Relaxed surfaces of SrPd2Bi2 (P4/nmm)

Miller indices refer to the conventional cell with roughly a = 4.8 Å, c = 10.7 Å. A slab's termination, or an adsorbate's site, needn't be the most stable one. Unless it was free, the lattice is the bulk crystal's, which may come from another functional.

A (100) slab (12 Bi, 12 Pd and 6 Sr atoms), relaxed in r2SCAN with the first 10 atoms held:
30
Lattice="4.8489 0 0 0 10.8875 0 0 0 27.5222" pbc="T T F"
Pd 1.212 0 12.549
Sr 3.637 2.573 12.549
Bi 1.212 5.444 12.549
Pd 3.637 6.841 12.549
Bi 3.637 9.542 12.549
Pd 3.637 0 14.973
Bi 1.212 1.345 14.973
Pd 1.212 4.047 14.973
Bi 3.637 5.444 14.973
Sr 1.212 8.315 14.973
Bi 1.212 5.614 7.44
Bi 3.637 9.708 7.465
Pd 3.637 6.99 7.863
Sr 3.637 2.632 7.969
Pd 1.212 10.81 8.137
Pd 1.212 4.194 9.858
Pd 3.637 0.072 9.954
Sr 1.212 8.335 10.037
Bi 3.637 5.5 10.088
Bi 1.212 1.475 10.29
Bi 3.637 9.413 17.232
Bi 1.212 5.387 17.434
Sr 3.637 2.553 17.485
Pd 1.212 10.815 17.568
Pd 3.637 6.694 17.664
Pd 3.637 0.077 19.386
Sr 1.212 8.255 19.554
Pd 1.212 3.898 19.659
Bi 1.212 1.179 20.057
Bi 3.637 5.273 20.082

A (112) slab (16 Bi, 16 Pd and 8 Sr atoms), relaxed in r2SCAN with the first 20 atoms held:
40
Lattice="6.8573 0 0 0 12.8671 0 0 0 25.5709" pbc="T T F"
Pd 3.429 3.048 10.629
Bi 3.429 9.437 10.601
Bi 1.714 0.952 11.335
Bi 5.143 0.952 11.335
Pd 1.714 7.385 11.335
Pd 5.143 7.385 11.335
Sr 0 10.476 11.255
Sr 0 4.294 11.414
Pd 3.429 11.723 12.041
Bi 3.429 5.333 12.068
Pd 0 1.22 13.53
Bi 0 7.61 13.502
Pd 1.714 5.558 14.236
Pd 5.143 5.558 14.236
Sr 3.429 8.649 14.157
Bi 1.714 11.992 14.236
Bi 5.143 11.992 14.236
Sr 3.429 2.467 14.315
Pd 0 9.896 14.942
Bi 0 3.506 14.97
Bi 0 11.315 7.632
Bi 1.84 2.679 8.261
Bi 5.018 2.679 8.261
Pd 0 4.62 8.338
Sr 3.429 12.237 8.565
Sr 3.429 6.022 8.728
Pd 1.445 9.326 8.793
Pd 5.412 9.326 8.793
Pd 0 0.749 9.124
Bi 0 7.103 9.205
Bi 3.429 5.84 16.366
Pd 3.429 12.194 16.447
Pd 1.984 3.617 16.777
Pd 4.874 3.617 16.777
Sr 0 6.921 16.843
Sr 0 0.706 17.006
Pd 3.429 8.323 17.233
Bi 1.589 10.264 17.31
Bi 5.268 10.264 17.31
Bi 3.429 1.628 17.939

A (103) slab (16 Bi, 16 Pd and 8 Sr atoms), relaxed in r2SCAN with the first 20 atoms held:
40
Lattice="4.8489 0 0 0 18.1698 0 0 0 25.5692" pbc="T T F"
Pd 1.212 7.494 10.605
Bi 3.637 16.579 10.605
Pd 3.637 13.801 10.94
Bi 1.212 4.747 10.981
Sr 1.212 10.977 11.213
Sr 3.637 2.071 11.451
Bi 3.637 8.3 11.683
Pd 1.212 17.417 11.724
Pd 3.637 5.553 12.058
Bi 1.212 14.638 12.058
Pd 1.212 3.612 13.511
Bi 3.637 12.697 13.511
Pd 3.637 9.919 13.845
Bi 1.212 0.865 13.887
Sr 1.212 7.095 14.118
Sr 3.637 16.358 14.357
Bi 3.637 4.419 14.588
Pd 1.212 13.535 14.63
Pd 3.637 1.671 14.964
Bi 1.212 10.756 14.964
Bi 3.637 2.573 7.591
Bi 1.212 8.487 8.075
Pd 1.212 11.15 8.248
Pd 3.637 18.059 8.247
Bi 3.637 12.27 8.631
Sr 1.212 14.799 8.654
Pd 1.212 3.231 8.758
Sr 3.637 5.917 8.753
Pd 3.637 9.471 9.042
Bi 1.212 0.506 9.174
Bi 3.637 8.659 16.395
Pd 1.212 17.865 16.528
Sr 1.212 3.249 16.816
Pd 3.637 5.935 16.811
Sr 3.637 12.536 16.915
Bi 1.212 15.066 16.938
Pd 1.212 9.277 17.323
Pd 3.637 16.186 17.321
Bi 3.637 0.679 17.495
Bi 1.212 6.593 17.978

A (104) slab (20 Bi, 20 Pd and 10 Sr atoms), relaxed in r2SCAN with the first 15 atoms held:
50
Lattice="4.8489 0 0 0 22.2424 0 0 0 27.2991" pbc="T T F"
Pd 1.212 10.615 12.447
Bi 1.212 21.736 12.447
Pd 1.212 2.292 12.479
Bi 1.212 7.842 12.461
Sr 3.637 5.127 12.577
Sr 1.212 13.988 13.504
Pd 3.637 8.501 13.634
Bi 3.637 11.273 13.62
Pd 3.637 16.824 13.602
Bi 3.637 19.622 13.634
Bi 1.212 3.614 14.834
Pd 1.212 6.386 14.82
Bi 1.212 17.508 14.82
Pd 1.212 20.306 14.852
Sr 3.637 0.899 14.95
Bi 1.212 16.127 7.976
Sr 3.637 13.735 8.273
Pd 1.212 18.797 8.263
Bi 3.637 19.914 8.67
Bi 3.637 6.092 8.81
Pd 3.637 17.132 8.797
Sr 1.212 0.129 9.099
Pd 3.637 3.34 9.106
Bi 1.212 11.761 9.91
Bi 1.212 3.865 10.097
Pd 1.212 6.616 10.06
Pd 1.212 14.476 10.313
Sr 3.637 9.24 10.407
Pd 3.637 12.68 11.178
Bi 3.637 15.548 11.204
Sr 1.212 18.259 11.195
Pd 3.637 21.023 11.185
Bi 3.637 1.61 11.269
Pd 3.637 4.494 15.812
Sr 1.212 9.842 15.905
Bi 3.637 7.198 16.023
Pd 3.637 12.525 16.042
Bi 3.637 15.309 16.06
Sr 3.637 18.974 17.007
Pd 1.212 16.019 17.063
Pd 1.212 2.019 17.269
Bi 1.212 13.239 17.381
Bi 1.212 21.474 17.365
Pd 3.637 0.328 17.853
Sr 1.212 5.544 18.009
Bi 3.637 2.99 18.16
Bi 3.637 10.915 18.326
Pd 3.637 8.161 18.516
Pd 1.212 11.203 19.357
Bi 1.212 8.542 19.741

A (113) slab (20 Bi, 20 Pd and 10 Sr atoms), relaxed in r2SCAN with the first 18 atoms held:
50
Lattice="6.8573 0 0 3.4287 14.978 0 0 0 27.4228" pbc="T T F"
Pd 6.857 11.71 11.673
Bi 5.143 9.517 11.959
Bi 8.572 9.517 11.959
Pd 6.857 7.324 12.246
Sr 3.429 12.781 12.685
Bi 3.429 3.005 12.883
Pd 1.714 0.85 13.205
Pd 5.143 0.85 13.205
Bi 6.857 13.673 13.528
Sr 6.857 3.898 13.726
Pd 3.429 9.355 14.165
Bi 1.714 7.162 14.452
Bi 5.143 7.162 14.452
Pd 3.429 4.969 14.738
Sr 6.857 10.426 15.177
Bi 6.857 0.651 15.375
Pd 5.143 13.474 15.698
Pd 8.572 13.474 15.698
Bi 3.424 7.54 7.903
Sr 6.856 3.004 7.972
Bi 3.428 2.943 8.279
Pd 2.049 5.326 8.748
Pd 4.806 5.327 8.746
Sr 6.854 8.321 8.983
Bi 5.221 11.743 9.319
Bi 8.482 11.731 9.311
Pd 3.431 9.612 9.719
Pd 3.413 13.72 9.746
Sr 6.855 14.948 10.301
Bi 6.855 5.23 10.51
Pd 1.886 3.059 10.595
Pd 4.97 3.054 10.595
Bi 6.859 1.075 11.03
Sr 3.429 6.291 11.344
Bi 3.427 11.306 16.037
Sr 3.426 1.658 16.27
Pd 6.871 7.072 16.673
Bi 1.665 4.773 16.988
Bi 5.214 4.802 16.953
Pd 6.824 2.544 17.39
Sr 3.419 8.092 17.526
Pd 5.408 11.125 17.829
Pd 8.313 11.11 17.843
Bi 6.871 13.371 17.818
Sr 3.447 14.227 18.54
Bi 6.848 8.963 18.63
Pd 3.481 4.111 18.88
Pd 3.096 0.601 19.201
Bi 5.215 2.211 19.694
Bi 1.43 2.584 19.816

A (102) slab (12 Bi, 12 Pd and 6 Sr atoms), relaxed in r2SCAN with the first 13 atoms held:
30
Lattice="4.8489 0 0 0 14.5803 0 0 0 26.2624" pbc="T T F"
Bi 3.637 0.034 11.321
Pd 3.637 7.324 11.321
Sr 3.637 3.79 11.42
Pd 3.637 11.958 12.202
Pd 1.212 1.077 12.25
Sr 1.212 9.245 13.032
Pd 1.212 5.711 13.131
Bi 1.212 13.001 13.131
Bi 1.212 3.094 14.047
Bi 3.637 6.716 14.026
Pd 3.637 4.099 14.942
Bi 3.637 11.389 14.942
Sr 3.637 0.565 15.041
Bi 3.637 3.488 7.44
Sr 3.637 6.945 8.228
Pd 1.212 4.401 8.429
Pd 3.637 1.031 8.718
Bi 1.212 1.839 9.488
Sr 1.212 12.475 9.745
Pd 1.212 8.786 9.868
Bi 3.637 9.999 10.188
Bi 1.212 6.161 10.464
Pd 3.637 8.768 15.743
Pd 1.212 12.404 15.889
Sr 1.212 6.119 16.414
Bi 1.212 9.722 16.741
Pd 1.212 2.552 16.847
Bi 3.637 3.705 17.632
Bi 1.212 14.47 17.678
Pd 3.637 1.08 17.929

A (201) slab (20 Bi, 20 Pd and 10 Sr atoms), relaxed in r2SCAN with the first 18 atoms held:
50
Lattice="4.8489 0 0 0 22.3084 0 0 0 27.2324" pbc="T T F"
Bi 3.637 11.15 11.542
Sr 1.212 1.194 11.809
Pd 3.637 13.787 12.129
Bi 3.637 3.996 12.433
Bi 1.212 15.15 12.433
Pd 1.212 5.36 12.737
Sr 3.637 17.953 13.057
Bi 1.212 7.997 13.324
Pd 3.637 9.31 13.616
Pd 1.212 20.464 13.616
Bi 3.637 21.777 13.909
Sr 1.212 11.821 14.175
Pd 3.637 2.105 14.496
Bi 1.212 3.469 14.799
Bi 3.637 14.623 14.799
Pd 1.212 15.987 15.103
Sr 3.637 6.271 15.423
Bi 1.212 18.624 15.69
Bi 3.637 5.457 7.961
Bi 1.212 9.422 8.136
Pd 1.212 6.772 8.726
Sr 3.637 18.996 8.805
Bi 3.637 0.456 9.052
Pd 3.637 10.158 9.101
Pd 1.212 21.495 9.398
Sr 1.212 12.874 9.644
Pd 3.637 3.132 9.67
Bi 3.637 15.552 9.764
Bi 1.212 4.395 9.997
Pd 1.212 16.851 10.225
Sr 3.637 7.422 10.842
Pd 1.212 9.887 10.893
Bi 1.212 19.451 11.113
Pd 3.637 20.964 11.2
Pd 1.212 8.81 16.032
Bi 3.637 10.323 16.119
Pd 3.637 19.887 16.339
Sr 1.212 0.043 16.39
Pd 3.637 12.922 17.007
Bi 3.637 3.07 17.235
Bi 1.212 14.222 17.469
Pd 1.212 4.334 17.562
Sr 3.637 16.9 17.588
Pd 3.637 8.279 17.834
Pd 1.212 19.616 18.132
Bi 1.212 7.009 18.181
Sr 1.212 10.778 18.428
Pd 3.637 0.693 18.507
Bi 3.637 20.352 19.096
Bi 1.212 2.009 19.272
